Relaxed surfaces of Pd4S (P-421c)

Miller indices refer to the conventional cell with roughly a = 5.2 Å, c = 5.6 Å. A slab's termination, or an adsorbate's site, needn't be the most stable one. Unless it was free, the lattice is the bulk crystal's, which may come from another functional.

A (100) slab with O added as an adsorbate (OPd16S4), relaxed in RPBE with the first 12 atoms held:
21
Lattice="5.2255 0 0 0 5.7296 0 0 0 23.9391" pbc="T T F"
S 2.562 2.838 6.032
Pd 1.334 0.943 6.712
Pd 0.762 3.788 7.134
Pd 3.345 4.7 7.301
Pd 3.895 1.873 7.655
S 5.181 5.698 8.421
Pd 1.4 1.966 9.295
Pd 1.821 4.831 9.715
Pd 4.434 3.764 9.903
Pd 4.013 0.899 10.324
S 2.613 2.865 11.116
Pd 1.212 0.899 11.908
Pd 0.967 3.805 12.386
Pd 3.649 5.123 12.665
Pd 3.871 2.23 12.857
S 0.349 5.661 13.985
Pd 1.556 1.791 14.602
Pd 2.031 4.559 15.011
Pd 4.64 3.743 15.113
Pd 4.091 0.963 15.337
O 2.967 2.776 15.887

A (100) slab with O added as an adsorbate (OPd16S4), relaxed in RPBE with the first 12 atoms held:
21
Lattice="5.2255 0 0 0 5.7296 0 0 0 23.9391" pbc="T T F"
S 2.562 2.838 6.032
Pd 1.334 0.943 6.712
Pd 0.762 3.788 7.134
Pd 3.345 4.7 7.301
Pd 3.895 1.873 7.655
S 5.181 5.698 8.421
Pd 1.4 1.966 9.295
Pd 1.821 4.831 9.715
Pd 4.434 3.764 9.903
Pd 4.013 0.899 10.324
S 2.613 2.865 11.116
Pd 1.212 0.899 11.908
Pd 0.79 3.777 12.308
Pd 3.415 4.798 12.665
Pd 3.808 1.959 12.953
S 5.216 0.135 13.683
Pd 1.248 1.951 14.57
Pd 1.439 4.776 15.027
Pd 4.1 3.34 15.305
Pd 3.832 0.557 15.505
O 2.965 4.586 16.344

A (100) slab with O added as an adsorbate (OPd16S4), relaxed in RPBE with the first 12 atoms held:
21
Lattice="5.2255 0 0 0 5.7296 0 0 0 23.9391" pbc="T T F"
S 2.562 2.838 6.032
Pd 1.334 0.943 6.712
Pd 0.762 3.788 7.134
Pd 3.345 4.7 7.301
Pd 3.895 1.873 7.655
S 5.181 5.698 8.421
Pd 1.4 1.966 9.295
Pd 1.821 4.831 9.715
Pd 4.434 3.764 9.903
Pd 4.013 0.899 10.324
S 2.613 2.865 11.116
Pd 1.212 0.899 11.908
Pd 0.923 3.77 12.383
Pd 3.604 5.056 12.619
Pd 3.827 2.168 12.855
S 1.789 5.587 14.041
Pd 0.64 1.715 14.706
Pd 0.091 4.472 14.994
Pd 2.729 3.683 15.08
Pd 3.327 0.889 15.32
O 4.402 2.711 15.921

A (100) slab with O2H added as an adsorbate (HO2Pd16S4), relaxed in RPBE with the first 12 atoms held:
23
Lattice="5.2255 0 0 0 5.7296 0 0 0 23.9391" pbc="T T F"
S 2.562 2.838 6.032
Pd 1.334 0.943 6.712
Pd 0.762 3.788 7.134
Pd 3.345 4.7 7.301
Pd 3.895 1.873 7.655
S 5.181 5.698 8.421
Pd 1.4 1.966 9.295
Pd 1.821 4.831 9.715
Pd 4.434 3.764 9.903
Pd 4.013 0.899 10.324
S 2.613 2.865 11.116
Pd 1.212 0.899 11.908
Pd 0.828 3.719 12.36
Pd 3.459 4.848 12.46
Pd 3.78 2.01 12.924
S 0.052 5.692 13.717
Pd 2.124 0.135 14.674
Pd 1.848 3.004 14.78
Pd 4.506 4.098 15.123
Pd 4.667 1.318 15.394
O 4.11 2.813 16.822
O 2.613 2.708 17.031
H 2.456 3.544 17.515

A (100) slab with O2H added as an adsorbate (HO2Pd16S4), relaxed in RPBE with the first 12 atoms held:
23
Lattice="5.2255 0 0 0 5.7296 0 0 0 23.9391" pbc="T T F"
S 2.562 2.838 6.032
Pd 1.334 0.943 6.712
Pd 0.762 3.788 7.134
Pd 3.345 4.7 7.301
Pd 3.895 1.873 7.655
S 5.181 5.698 8.421
Pd 1.4 1.966 9.295
Pd 1.821 4.831 9.715
Pd 4.434 3.764 9.903
Pd 4.013 0.899 10.324
S 2.613 2.865 11.116
Pd 1.212 0.899 11.908
Pd 0.797 3.748 12.293
Pd 3.45 4.846 12.478
Pd 3.801 1.991 12.914
S 0.05 5.681 13.73
Pd 2.125 0.099 14.711
Pd 1.915 2.953 14.662
Pd 4.583 4.103 15.193
Pd 4.69 1.327 15.408
O 4.058 2.78 16.806
O 4.968 2.962 17.972
H 4.293 3.183 18.645
